Relaxed point defects in Ag2HgGeTeSe3 (Cm)

Each is one defect in a periodic cell, named by the atoms that it adds and removes. Nearby atoms may have rearranged, and its site needn't be the most stable one. Unless it was free, the lattice is the bulk crystal's, which may come from another functional.

One interstitial Na atom (Ag12Ge6Hg6NaSe18Te6, atomic moments summing to 0.7 μB), relaxed in r2SCAN+rVV10:
49
Lattice="8.4717 -4.1739 -6.0052 4.3979 -8.3478 6.0854 -4.3979 -8.3478 -6.0854" pbc="T T T"
Hg 5.868 -12.501 -9.157
Ge 6.309 -16.677 -8.959
Se 4.186 -8.343 -7.875
Te 3.767 -12.395 -7.373
Ag 4.499 -14.726 -6.118
Ag -0.03 -10.769 -6.018
Ag 4.376 -10.042 -5.922
Ag 4.333 -6.643 -5.892
Se 2.232 -14.82 -4.665
Se 6.525 -10.765 -4.604
Se 2.059 -10.225 -4.575
Se -2.039 -6.076 -4.566
Se 6.496 -5.908 -4.59
Se 6.483 -18.897 -4.506
Se 6.487 -14.501 -4.502
Se -2.223 -10.646 -4.527
Se 2.036 -6.46 -4.536
Na 8.081 -8.327 -4.367
Hg 5.14 -8.352 -3.678
Hg 1.932 -12.583 -3.222
Hg 1.898 -4.104 -3.182
Hg 6.052 -16.7 -3.064
Ge 10.534 -16.676 -3.095
Ge 6.345 -12.578 -3.104
Hg 10.406 -12.533 -3.054
Ge 1.751 -8.363 -3.074
Ge 6.278 -4.1 -3.086
Se 4.351 -12.466 -1.848
Se -0.192 -8.442 -1.771
Se 4.29 -4.205 -1.811
Se 8.697 -8.356 -1.661
Te -0.308 -4.212 -1.496
Te 3.881 -16.744 -1.376
Te -0.12 -12.552 -1.374
Te 8.26 -12.648 -1.323
Te 3.674 -8.321 -1.307
Ag 0.204 -1.794 -0.191
Ag 4.487 -14.354 -0.113
Ag 0.339 -6.605 -0.057
Ag 4.588 -10.637 -0.049
Ag 8.866 -10.318 -0.003
Ag 4.499 -5.999 0.039
Ag 0.258 -14.919 0.126
Ag 0.246 -10.201 0.097
Se 2.379 -10.603 1.487
Se 6.617 -10.214 1.471
Se 2.301 -6.022 1.572
Ge 6.381 -8.32 2.919
Se 4.415 -8.227 4.213

One interstitial Fe atom (Ag12FeGe6Hg6Se18Te6, charge +2, atomic moments summing to 3.7 μB), loosely relaxed in r2SCAN+rVV10:
49
Lattice="8.4717 -4.1739 -6.0052 4.3979 -8.3478 6.0854 -4.3979 -8.3478 -6.0854" pbc="T T T"
Hg 5.944 -12.632 -9.148
Se 4.19 -8.278 -7.835
Te 3.78 -12.452 -7.452
Ag 4.582 -14.749 -6.185
Ag 0.227 -10.564 -6.114
Ag 4.172 -10.093 -6.014
Ag 4.336 -6.539 -5.899
Se 2.293 -15.043 -4.746
Se 6.359 -19.036 -4.578
Se 6.58 -14.672 -4.594
Se 6.333 -10.727 -4.551
Se -2.069 -10.641 -4.647
Se 2.043 -6.335 -4.614
Se 6.475 -6.035 -4.563
Se -2.153 -6.121 -4.549
Se 2.115 -10.184 -4.285
Ge 6.429 -12.763 -3.228
Ge 10.55 -16.734 -3.062
Hg 1.387 -13.306 -3.113
Fe 4.316 -10.305 -3.141
Ge 10.521 -8.373 -3.139
Ge 1.781 -8.134 -3.084
Ge 6.204 -4.189 -3.07
Hg 6.17 -16.918 -2.989
Hg 10.539 -12.686 -3.007
Hg 6.253 -8.181 -3.03
Hg 1.803 -4.191 -3.001
Se 4.295 -12.56 -2.121
Se 8.606 -8.378 -1.741
Se -0.132 -8.191 -1.719
Se 4.271 -4.188 -1.703
Te 3.962 -16.574 -1.389
Te 8.284 -12.607 -1.422
Te -0.435 -12.365 -1.415
Te 3.86 -8.335 -1.416
Te -0.407 -3.938 -1.384
Ag 4.467 -10.855 -0.121
Ag 4.335 -14.064 0.009
Ag 8.674 -10.278 0.015
Ag 0.323 -10.02 0.002
Ag 0.165 -6.22 -0.037
Ag 0.135 -14.681 0.073
Ag 0.277 -1.564 0.057
Ag 4.472 -5.976 0.152
Se 2.325 -10.69 1.448
Se 6.497 -10.361 1.482
Se 2.217 -6.153 1.514
Ge 6.41 -8.497 2.943
Se 4.469 -8.178 4.26

One interstitial Fe atom (Ag12FeGe6Hg6Se18Te6, charge +4, atomic moments summing to 3.8 μB), loosely relaxed in r2SCAN+rVV10:
49
Lattice="8.4717 -4.1739 -6.0052 4.3979 -8.3478 6.0854 -4.3979 -8.3478 -6.0854" pbc="T T T"
Hg 5.959 -12.523 -9.176
Se 4.152 -8.258 -7.907
Te 3.82 -12.428 -7.449
Ag 4.572 -14.739 -6.212
Ag 0.116 -10.649 -6.138
Ag 4.131 -10.036 -6.061
Ag 4.415 -6.604 -5.979
Se 2.292 -15.011 -4.745
Se 6.468 -18.931 -4.593
Se 6.571 -14.475 -4.638
Se -2.071 -10.578 -4.613
Se 2.167 -6.328 -4.638
Se -2.177 -6.062 -4.586
Se 6.504 -5.893 -4.638
Se 6.251 -10.562 -4.43
Se 2.097 -10.211 -4.333
Hg 6.101 -16.74 -3.164
Ge 6.398 -12.652 -3.163
Ge 10.549 -16.669 -3.089
Hg 1.367 -13.342 -3.098
Hg 10.511 -12.584 -3.12
Fe 4.196 -10.452 -3.133
Ge 10.524 -8.324 -3.131
Ge 1.89 -8.129 -3.13
Hg 1.793 -4.153 -3.076
Ge 6.233 -4.076 -3.086
Hg 6.39 -7.865 -2.956
Se 4.272 -12.613 -2.009
Se -0.044 -8.183 -1.79
Se 4.276 -4.224 -1.765
Se 8.632 -8.415 -1.688
Te 4.016 -8.361 -1.483
Te 4.004 -16.623 -1.408
Te 8.331 -12.618 -1.414
Te -0.438 -12.392 -1.38
Te -0.383 -4.033 -1.401
Ag 0.21 -14.773 -0.074
Ag 4.479 -10.842 -0.07
Ag 0.325 -10.043 -0.091
Ag 8.756 -10.348 0.044
Ag 0.112 -6.318 -0.019
Ag 0.321 -1.697 -0.047
Ag 4.387 -14.257 0.078
Ag 4.474 -5.938 0.145
Se 2.318 -10.633 1.416
Se 6.548 -10.352 1.452
Se 2.2 -6.077 1.466
Ge 6.441 -8.483 2.919
Se 4.462 -8.272 4.206

One interstitial Fe atom (Ag12FeGe6Hg6Se18Te6, atomic moments summing to 3.7 μB), loosely relaxed in r2SCAN+rVV10:
49
Lattice="8.4717 -4.1739 -6.0052 4.3979 -8.3478 6.0854 -4.3979 -8.3478 -6.0854" pbc="T T T"
Hg 6.072 -12.715 -8.837
Se 4.192 -8.162 -7.826
Te 3.723 -12.133 -7.479
Se 4.878 -16.292 -7.359
Ag -0.164 -10.559 -6.278
Ag 8.492 -18.691 -5.902
Ag 8.456 -5.798 -5.864
Ag 4.304 -14.134 -5.771
Ag 4.172 -9.62 -5.68
Ag 4.431 -6.51 -5.716
Ag 8.35 -9.982 -5.573
Se 6.15 -11.274 -5.119
Se 2.004 -15.082 -4.901
Se 6.244 -19.213 -4.657
Se 1.978 -6.519 -4.7
Se -2.184 -10.576 -4.561
Se 1.866 -10.262 -4.635
Se 6.492 -14.707 -4.501
Se -2.275 -6.128 -4.464
Se 6.507 -6.359 -4.233
Hg 2.049 -12.855 -3.484
Fe 5.115 -10.449 -3.159
Ge 1.714 -8.373 -3.164
Hg 6.271 -17.074 -3.123
Ge 10.541 -16.693 -3.063
Ge 6.48 -12.776 -3.12
Ge -2.028 -12.453 -3.075
Hg 1.94 -4.375 -3.095
Ge 6.229 -4.347 -3.088
Hg 10.696 -12.741 -2.903
Hg 7.208 -9.118 -2.523
Se 4.367 -12.535 -1.938
Te 3.968 -8.394 -1.895
Se 4.266 -4.3 -1.709
Te 3.995 -16.567 -1.582
Te 0.1 -12.39 -1.59
Se -0.046 -8.002 -1.639
Te -0.305 -3.925 -1.503
Te 8.385 -12.597 -1.327
Ag 4.352 -10.491 -0.11
Ag 8.59 -10.139 -0.084
Ag 0.08 -10.048 -0.085
Ag 4.07 -6.321 -0.008
Ag 4.179 -14.313 0.079
Se 2.195 -10.644 1.427
Se 6.455 -10.396 1.474
Se 2.109 -6.088 1.688
Ge 6.381 -8.462 2.861
Se 4.543 -8.171 4.358

One interstitial Fe atom (Ag12FeGe6Hg6Se18Te6, charge -2, atomic moments summing to 2.2 μB), loosely relaxed in r2SCAN+rVV10:
49
Lattice="8.4717 -4.1739 -6.0052 4.3979 -8.3478 6.0854 -4.3979 -8.3478 -6.0854" pbc="T T T"
Hg 5.781 -12.55 -9.401
Se 4.121 -8.302 -7.93
Te 3.83 -12.229 -7.45
Ag 4.313 -14.55 -6.132
Ag 4.624 -9.853 -5.907
Ag 0.263 -10.61 -5.755
Ag 4.497 -6.906 -5.702
Fe 7.04 -8.252 -5.121
Se 6.794 -5.929 -5.026
Se 6.814 -10.703 -4.797
Se 6.454 -14.279 -4.613
Se -2.165 -10.637 -4.642
Se 6.399 -18.914 -4.509
Se 2.423 -10.224 -4.451
Se 2.242 -14.668 -4.428
Se 2.232 -6.311 -4.426
Ge 9.16 -8.318 -3.894
Hg 6.034 -16.57 -3.313
Ge 10.479 -16.717 -3.153
Ge 6.319 -12.415 -3.109
Ge 1.999 -8.314 -3.121
Ge 6.228 -4.206 -3.094
Hg 10.467 -12.482 -2.863
Hg 5.965 -8.294 -2.751
Hg 1.992 -3.909 -2.766
Hg 1.828 -12.451 -2.585
Se -0.06 -8.592 -2.037
Se 4.376 -12.433 -1.712
Te -0.643 -12.496 -1.615
Se 8.541 -8.322 -1.517
Te -0.462 -4.725 -1.523
Se 4.351 -4.076 -1.519
Te 4.026 -16.717 -1.384
Te 8.189 -12.791 -1.308
Te 3.729 -8.206 -1.156
Ag 0.612 -2.328 -0.626
Ag 0.076 -14.636 -0.104
Ag 8.828 -10.467 -0.102
Ag 0.254 -10.415 -0.065
Ag 4.606 -14.396 0.042
Ag 0.797 -7.352 0.001
Ag 4.548 -10.591 0.109
Ag 4.489 -5.851 0.343
Se 2.236 -14.392 1.357
Se 2.303 -10.582 1.559
Se 6.637 -10.198 1.578
Se 2.202 -6.067 1.675
Ge 6.424 -8.257 2.985
Se 4.495 -8.387 4.358

One interstitial Fe atom (Ag12FeGe6Hg6Se18Te6, charge -4, atomic moments summing to 2.2 μB), relaxed in r2SCAN+rVV10:
49
Lattice="8.4717 -4.1739 -6.0052 4.3979 -8.3478 6.0854 -4.3979 -8.3478 -6.0854" pbc="T T T"
Se 3.912 -8.573 -8.014
Te 4.014 -12.519 -7.549
Te 7.519 -8.442 -7.183
Ag 4.331 -14.943 -6.153
Ag 0.11 -10.795 -6.192
Ag 4.55 -10.264 -5.943
Ag 4.821 -7.302 -5.926
Se 2.529 -6.507 -4.814
Se 6.367 -18.9 -4.655
Se 2.209 -10.238 -4.746
Se -2.116 -6.059 -4.704
Se 6.428 -14.496 -4.602
Se -2.084 -10.648 -4.601
Se 6.684 -5.866 -4.637
Se 2.253 -14.636 -4.475
Se 6.661 -10.785 -4.486
Hg 1.039 -4.259 -3.466
Hg 1.495 -12.277 -3.359
Hg 5.553 -8.366 -3.406
Fe 2.711 -8.345 -3.337
Hg 5.854 -16.725 -3.201
Ge 10.303 -16.72 -3.163
Ge 6.395 -4.087 -3.162
Ge 6.376 -12.65 -3.066
Hg 10.439 -12.513 -3.104
Ge 10.414 -8.347 -3.078
Hg -2.116 -8.252 -3.031
Se 0.387 -8.442 -2.159
Ge 2.184 -6.4 -1.985
Se 4.355 -4.229 -1.983
Se 4.339 -12.51 -1.907
Se 8.384 -8.421 -1.881
Te -0.474 -12.406 -1.414
Te 3.898 -16.593 -1.252
Te 8.351 -12.929 -1.335
Te 3.922 -8.544 -0.988
Ag 8.648 -10.423 -0.212
Ag 0.39 -2.01 -0.215
Ag 0.165 -14.773 -0.071
Ag 0.268 -6.845 -0.058
Ag 4.666 -5.981 -0.071
Ag 0.18 -9.909 -0.036
Ag 4.69 -14.135 0.125
Ag 4.725 -11.061 0.213
Se 2.259 -10.64 1.416
Se 2.338 -6.067 1.493
Se 6.735 -10.201 1.676
Ge 6.447 -8.246 2.963
Se 4.447 -8.352 4.248

One interstitial Fe atom (Ag12FeGe6Hg6Se18Te6, charge -3, atomic moments summing to 3 μB), relaxed in r2SCAN+rVV10:
49
Lattice="8.4717 -4.1739 -6.0052 4.3979 -8.3478 6.0854 -4.3979 -8.3478 -6.0854" pbc="T T T"
Hg 6.204 -12.479 -9.049
Se 4.188 -8.334 -7.699
Te 3.944 -12.626 -7.478
Ag 0.102 -10.93 -6.24
Ag 4.468 -15.131 -6.104
Ag 4.566 -10.34 -6.031
Ag 4.506 -6.36 -5.947
Se 2.177 -10.266 -4.819
Se 2.085 -6.469 -4.78
Se -2.005 -10.636 -4.577
Se -2.144 -6.069 -4.613
Se 6.681 -5.998 -4.584
Se 6.52 -18.881 -4.524
Se 2.268 -14.753 -4.541
Se 6.474 -14.589 -4.511
Se 6.623 -10.716 -4.504
Hg 4.943 -8.342 -3.88
Hg 1.479 -12.351 -3.475
Hg 1.43 -4.236 -3.499
Fe 2.163 -8.398 -3.31
Ge 6.343 -12.618 -3.152
Ge 6.418 -4.166 -3.168
Ge 10.414 -16.632 -3.139
Hg 10.419 -12.538 -3.1
Ge 10.491 -8.324 -3.036
Hg 6.16 -16.763 -2.865
Se 4.273 -12.442 -2.046
Se 8.401 -8.363 -2.013
Se 4.362 -4.349 -2.016
Se 0.161 -8.452 -1.926
Ge 2.26 -6.558 -1.699
Te -0.511 -4.301 -1.464
Te -0.375 -12.493 -1.423
Te 8.279 -12.478 -1.354
Te 3.876 -16.7 -1.296
Te 3.851 -8.695 -1.12
Ag 0.238 -14.874 -0.089
Ag 4.403 -14.136 -0.117
Ag 8.954 -9.941 -0.057
Ag 4.691 -6.19 -0.14
Ag 0.387 -2.026 -0.109
Ag 4.817 -11.163 0.126
Ag 0.211 -10.109 0.061
Ag 0.321 -6.819 0.12
Se 2.398 -10.568 1.395
Se 2.425 -6.047 1.545
Se 6.776 -10.238 1.565
Ge 6.404 -8.319 2.945
Se 4.436 -8.432 4.252

One interstitial Fe atom (Ag12FeGe6Hg6Se18Te6, charge -1, atomic moments summing to 2.9 μB), relaxed in r2SCAN+rVV10:
49
Lattice="8.4717 -4.1739 -6.0052 4.3979 -8.3478 6.0854 -4.3979 -8.3478 -6.0854" pbc="T T T"
Hg 6.062 -12.584 -8.741
Te 3.675 -12.203 -7.402
Ag -0.469 -10.861 -6.336
Ag 3.815 -9.474 -6.206
Ag 8.404 -6.075 -5.951
Ag 4.156 -14.315 -5.715
Ag 4.493 -6.633 -5.698
Ag 8.218 -10.297 -5.295
Se 5.76 -10.876 -5.183
Se 1.598 -9.881 -4.933
Se 6.412 -19.248 -4.641
Se 2.048 -6.278 -4.634
Se 1.893 -14.715 -4.529
Se 6.464 -14.487 -4.522
Se -2.281 -10.514 -4.51
Se -2.43 -6.111 -4.478
Se 6.533 -6.444 -4.176
Hg 6.239 -16.968 -3.304
Hg 2.517 -11.81 -3.16
Ge 1.702 -8.21 -3.247
Ge -2.036 -12.448 -3.149
Ge 6.239 -4.402 -3.078
Fe 5.059 -10.902 -2.968
Hg 1.891 -4.095 -3.037
Ge 6.564 -12.777 -2.863
Hg 7.062 -9.346 -2.295
Te 4.065 -8.567 -2.144
Se 8.563 -16.194 -2.026
Te 0.119 -12.313 -1.713
Se 4.249 -4.54 -1.729
Te 4.029 -16.786 -1.599
Se -0.027 -7.982 -1.623
Te -0.378 -4.193 -1.478
Se 4.676 -12.825 -1.401
Te 8.615 -12.648 -1.265
Se 9.219 -8.046 -1.347
Ag 0.093 -14.567 -0.2
Ag 4.552 -10.408 -0.121
Ag 0.12 -10.068 -0.067
Ag 4.325 -6.733 -0.102
Ag 8.734 -10.228 0.006
Ag 4.127 -14.866 0.34
Se 2.319 -10.582 1.301
Se 6.559 -10.225 1.515
Se 2.168 -6.025 1.47
Ge 2.113 -12.437 2.837
Hg 2.238 -8.411 2.908
Ge 6.388 -8.282 2.888
Se 4.515 -8.352 4.357

One interstitial Fe atom (Ag12FeGe6Hg6Se18Te6, charge +1, atomic moments summing to 2.9 μB), loosely relaxed in r2SCAN+rVV10:
49
Lattice="8.4717 -4.1739 -6.0052 4.3979 -8.3478 6.0854 -4.3979 -8.3478 -6.0854" pbc="T T T"
Hg 5.922 -12.671 -9.121
Se 4.183 -8.238 -7.788
Te 3.757 -12.438 -7.42
Ag 4.577 -14.798 -6.215
Ag 0.314 -10.536 -6.069
Ag 4.193 -10.068 -5.997
Ag 4.25 -6.478 -5.811
Se 2.304 -15.017 -4.749
Se -2.031 -10.644 -4.651
Se 6.316 -19.01 -4.585
Se 6.572 -14.782 -4.606
Se 6.351 -10.904 -4.612
Se 1.962 -6.351 -4.555
Se 6.476 -5.942 -4.6
Se -2.199 -6.137 -4.524
Se 2.175 -10.191 -4.224
Ge 6.431 -12.859 -3.256
Hg 6.061 -8.148 -3.253
Hg 1.527 -13.101 -3.207
Ge 10.518 -16.732 -3.052
Hg 10.53 -12.695 -3.088
Fe 4.469 -10.252 -3.079
Ge 10.526 -8.38 -3.142
Ge 6.197 -4.148 -3.06
Ge 1.734 -8.16 -2.999
Hg 1.815 -4.185 -2.951
Hg 6.161 -16.944 -2.943
Se 4.325 -12.57 -2.112
Se 8.543 -8.33 -1.877
Se -0.21 -8.161 -1.673
Se 4.281 -4.158 -1.668
Te 8.301 -12.617 -1.45
Te -0.398 -12.398 -1.451
Te -0.428 -3.928 -1.373
Te 3.947 -16.562 -1.342
Te 3.735 -8.441 -1.315
Ag 4.601 -10.948 -0.056
Ag 8.676 -10.204 -0.114
Ag 4.284 -14.018 0.038
Ag 0.306 -10.044 -0.018
Ag 0.16 -6.179 0.031
Ag 4.516 -6.081 0.043
Ag 0.104 -14.697 0.064
Ag 0.317 -1.546 0.065
Se 2.341 -10.728 1.411
Se 6.587 -10.35 1.525
Se 2.271 -6.144 1.489
Ge 6.422 -8.453 2.951
Se 4.46 -8.189 4.242

One interstitial Fe atom (Ag12FeGe6Hg6Se18Te6, charge +3, atomic moments summing to 4.4 μB), loosely relaxed in r2SCAN+rVV10:
49
Lattice="8.4717 -4.1739 -6.0052 4.3979 -8.3478 6.0854 -4.3979 -8.3478 -6.0854" pbc="T T T"
Hg 5.92 -12.566 -9.165
Se 4.161 -8.283 -7.85
Te 3.793 -12.445 -7.42
Ag 4.571 -14.777 -6.198
Ag 0.184 -10.593 -6.091
Ag 4.18 -10.065 -6.012
Ag 4.35 -6.594 -5.912
Se 2.295 -15.027 -4.735
Se 6.398 -19.02 -4.577
Se 6.588 -14.634 -4.617
Se -2.086 -10.608 -4.613
Se 2.055 -6.328 -4.621
Se -2.184 -6.079 -4.555
Se 6.476 -6.002 -4.559
Se 6.332 -10.696 -4.497
Se 2.112 -10.18 -4.3
Ge 6.429 -12.752 -3.208
Hg 6.105 -16.866 -3.068
Ge 10.548 -16.696 -3.051
Hg 1.399 -13.265 -3.126
Hg 10.53 -12.624 -3.056
Fe 4.286 -10.317 -3.118
Ge 10.51 -8.343 -3.112
Ge 1.801 -8.126 -3.09
Ge 6.203 -4.157 -3.055
Hg 6.206 -8.12 -3.019
Hg 1.809 -4.171 -3.028
Se 4.305 -12.569 -2.101
Se 8.578 -8.403 -1.729
Se -0.13 -8.209 -1.742
Se 4.264 -4.19 -1.704
Te 3.97 -16.595 -1.371
Te 8.322 -12.642 -1.403
Te -0.427 -12.382 -1.39
Te 3.857 -8.342 -1.393
Te -0.381 -4.027 -1.369
Ag 4.493 -10.867 -0.112
Ag 0.157 -14.738 -0.005
Ag 4.324 -14.109 0.016
Ag 8.699 -10.304 0.014
Ag 0.35 -10.029 -0.026
Ag 0.16 -6.323 -0.005
Ag 0.27 -1.667 0.018
Ag 4.486 -5.971 0.149
Se 2.341 -10.664 1.455
Se 6.516 -10.348 1.481
Se 2.223 -6.106 1.509
Ge 6.425 -8.483 2.951
Se 4.461 -8.25 4.259
